Relaxed structures: P63/mmc TaS2(0001) on I-42m Cu2CdSnS4(001)

10 cells of TaS2(0001) on 3 of Cu2CdSnS4(001), with [1-100] along [100]; the film is strained by +0.4% and −3.4% in the plane and +1.4% along its normal. The learned potential PET-MAD placed the film on the substrate, for up to three pairs of terminations. DFT then relaxed up to 6 Å on each side of the interface, with the rest of the substrate held and the rest of the film rigid, and the same atoms of each slab alone.

The interface (15 Cd, 30 Cu, 100 S, 15 Sn and 20 Ta atoms), relaxed in r2SCAN+rVV10:
180
Lattice="5.559 0 0 0 16.6769 0 0 0 50.4" pbc="T T F"
Cu 0.001 2.786 6.684
Cu 0.001 8.345 6.684
Cu 0.001 13.904 6.684
S 4.006 1.345 6.763
S 1.565 4.215 6.763
S 4.006 6.904 6.763
S 1.565 9.774 6.763
S 4.006 12.463 6.763
S 1.565 15.333 6.763
Cd 0.002 -0.001 8.268
Sn 2.784 2.78 8.298
Cd 0.002 5.559 8.268
Sn 2.784 8.339 8.298
Cd 0.002 11.117 8.268
Sn 2.784 13.898 8.298
S 1.438 1.434 9.825
S 4.131 4.121 9.824
S 1.438 6.993 9.825
S 4.131 9.68 9.824
S 1.438 12.552 9.825
S 4.131 15.239 9.824
Cu 0.003 2.775 10.999
Cu 2.784 5.553 10.996
Cu 0.003 8.334 10.999
Cu 2.784 11.112 10.996
Cu 0.003 13.893 10.999
Cu 2.784 16.671 10.996
S 4.217 1.342 12.197
S 1.342 4.217 12.197
S 4.217 6.901 12.197
S 1.342 9.776 12.197
S 4.217 12.46 12.197
S 1.342 15.335 12.197
Sn 0 0 13.716
Cd 2.78 2.78 13.716
Sn 0 5.559 13.716
Cd 2.78 8.338 13.716
Sn 0 11.118 13.716
Cd 2.78 13.897 13.716
S 1.342 1.342 15.236
S 4.217 4.217 15.236
S 1.342 6.901 15.236
S 4.217 9.776 15.236
S 1.342 12.46 15.236
S 4.217 15.335 15.236
Cu 2.78 0 16.431
Cu 0 2.78 16.431
Cu 2.78 5.559 16.431
Cu 0 8.338 16.431
Cu 2.78 11.118 16.431
Cu 0 13.897 16.431
S 4.122 1.437 17.625
S 1.437 4.122 17.625
S 4.122 6.996 17.625
S 1.437 9.681 17.625
S 4.122 12.555 17.625
S 1.437 15.24 17.625
Cd 0 0 19.145
Sn 2.78 2.78 19.145
Cd 0 5.559 19.145
Sn 2.78 8.338 19.145
Cd 0 11.118 19.145
Sn 2.78 13.897 19.145
S 1.437 1.437 20.664
S 4.122 4.122 20.664
S 1.437 6.996 20.664
S 4.122 9.681 20.664
S 1.437 12.555 20.664
S 4.122 15.24 20.664
Cu 2.78 0 21.859
Cu 0 2.78 21.859
Cu 2.78 5.559 21.859
Cu 0 8.338 21.859
Cu 2.78 11.118 21.859
Cu 0 13.897 21.859
S 4.217 1.342 23.053
S 1.342 4.217 23.053
S 4.217 6.901 23.053
S 1.342 9.776 23.053
S 4.217 12.46 23.053
S 1.342 15.335 23.053
Sn 0 0 24.573
Cd 2.78 2.78 24.573
Sn 0 5.559 24.573
Cd 2.78 8.338 24.573
Sn 0 11.118 24.573
Cd 2.78 13.897 24.573
S 1.342 1.342 26.093
S 4.217 4.217 26.093
S 1.342 6.901 26.093
S 4.217 9.776 26.093
S 1.342 12.46 26.093
S 4.217 15.335 26.093
Cu 0.023 2.799 27.289
Cu 2.784 5.562 27.296
Cu 0.001 8.339 27.308
Cu 2.775 11.113 27.298
Cu 5.534 13.874 27.292
Cu 2.778 16.675 27.29
S 4.135 1.445 28.425
S 1.421 15.231 28.429
S 1.449 4.131 28.48
S 4.129 6.986 28.48
S 1.424 9.696 28.482
S 4.104 12.55 28.485
Sn 2.805 2.768 29.983
Cd 5.548 5.539 30.041
Sn 2.776 8.339 29.995
Cd 0.009 11.146 30.047
Sn 2.749 13.913 29.993
Cd 5.554 16.675 29.965
S 1.591 1.293 31.431
S 3.967 15.383 31.445
S 4.141 4.061 31.52
S 1.502 6.94 31.488
S 4.053 9.737 31.483
S 1.413 12.623 31.533
Cu 5.528 2.515 32.282
Cu 0.005 8.348 32.286
Cu 0.04 14.176 32.308
S 2.79 0.053 34.435
S 5.556 1.764 34.458
S 2.775 3.404 34.486
S 0.032 5.074 34.514
S 2.804 6.727 34.53
S 2.79 10.051 34.53
S 0.035 11.694 34.516
S 2.817 13.362 34.485
S 0.06 15.01 34.455
S 0.025 8.39 34.554
Ta 4.656 0.035 35.984
Ta 1.904 1.712 36.026
Ta 1.94 15.059 36.03
Ta 4.629 3.412 36.061
Ta 1.909 5.057 36.094
Ta 4.643 6.705 36.105
Ta 1.921 8.385 36.111
Ta 4.637 10.075 36.104
Ta 1.914 11.729 36.094
Ta 4.65 13.378 36.065
S 2.823 0.056 37.588
S 0.016 1.7 37.56
S 2.783 3.356 37.637
S 0.022 5.035 37.646
S 0.02 8.39 37.641
S 0.029 11.741 37.645
S 2.808 13.416 37.644
S 0.041 15.079 37.565
S 2.795 6.713 37.683
S 2.79 10.065 37.682
S 0.886 0.05 40.606
S 3.666 1.717 40.606
S 0.886 3.385 40.606
S 3.666 5.053 40.606
S 0.886 6.72 40.606
S 3.666 8.388 40.606
S 0.886 10.056 40.606
S 3.666 11.723 40.606
S 0.886 13.391 40.606
S 3.666 15.059 40.606
Ta 4.576 0.05 42.167
Ta 1.796 1.718 42.167
Ta 4.576 3.386 42.167
Ta 1.796 5.053 42.167
Ta 4.576 6.721 42.167
Ta 1.796 8.389 42.167
Ta 4.576 10.056 42.167
Ta 1.796 11.724 42.167
Ta 4.576 13.392 42.167
Ta 1.796 15.059 42.167
S 0.886 0.049 43.742
S 3.665 1.717 43.742
S 0.886 3.385 43.742
S 3.665 5.052 43.742
S 0.886 6.72 43.742
S 3.665 8.388 43.742
S 0.886 10.055 43.742
S 3.665 11.723 43.742
S 0.886 13.391 43.742
S 3.665 15.058 43.742

The strained slab of P63/mmc TaS2(0001) alone (40 S and 20 Ta atoms), relaxed in r2SCAN+rVV10:
60
Lattice="5.559 0 0 0 16.6769 0 0 0 22.4" pbc="T T F"
S 2.767 0.037 6.577
S 5.546 1.706 6.577
S 2.766 3.373 6.577
S 5.546 5.041 6.577
S 2.767 6.708 6.578
S 5.545 8.376 6.578
S 2.766 10.043 6.577
S 5.546 11.711 6.578
S 2.766 13.379 6.577
S 5.545 15.046 6.577
Ta 4.635 0.038 8.148
Ta 1.853 1.705 8.148
Ta 4.633 3.374 8.148
Ta 1.854 5.041 8.149
Ta 4.633 6.709 8.149
Ta 1.853 8.376 8.149
Ta 4.632 10.044 8.149
Ta 1.855 11.712 8.149
Ta 4.633 13.379 8.148
Ta 1.853 15.048 8.148
S 2.77 0.037 9.711
S 5.548 1.706 9.712
S 2.769 3.373 9.712
S 5.549 5.041 9.713
S 2.769 6.708 9.713
S 5.548 8.377 9.713
S 2.769 10.044 9.713
S 5.549 11.711 9.712
S 2.769 13.38 9.712
S 5.548 15.046 9.712
S 0.917 0.043 12.688
S 3.696 1.711 12.688
S 0.917 3.379 12.688
S 3.696 5.046 12.688
S 0.917 6.714 12.688
S 3.696 8.382 12.688
S 0.917 10.05 12.688
S 3.696 11.717 12.688
S 0.917 13.385 12.688
S 3.696 15.053 12.688
Ta 4.606 0.044 14.249
Ta 1.827 1.712 14.249
Ta 4.606 3.379 14.249
Ta 1.827 5.047 14.249
Ta 4.606 6.715 14.249
Ta 1.827 8.383 14.249
Ta 4.606 10.05 14.249
Ta 1.827 11.718 14.249
Ta 4.606 13.386 14.249
Ta 1.827 15.053 14.249
S 0.916 0.043 15.825
S 3.696 1.711 15.825
S 0.916 3.378 15.825
S 3.696 5.046 15.825
S 0.916 6.714 15.825
S 3.696 8.382 15.825
S 0.916 10.049 15.825
S 3.696 11.717 15.825
S 0.916 13.384 15.825
S 3.696 15.052 15.825
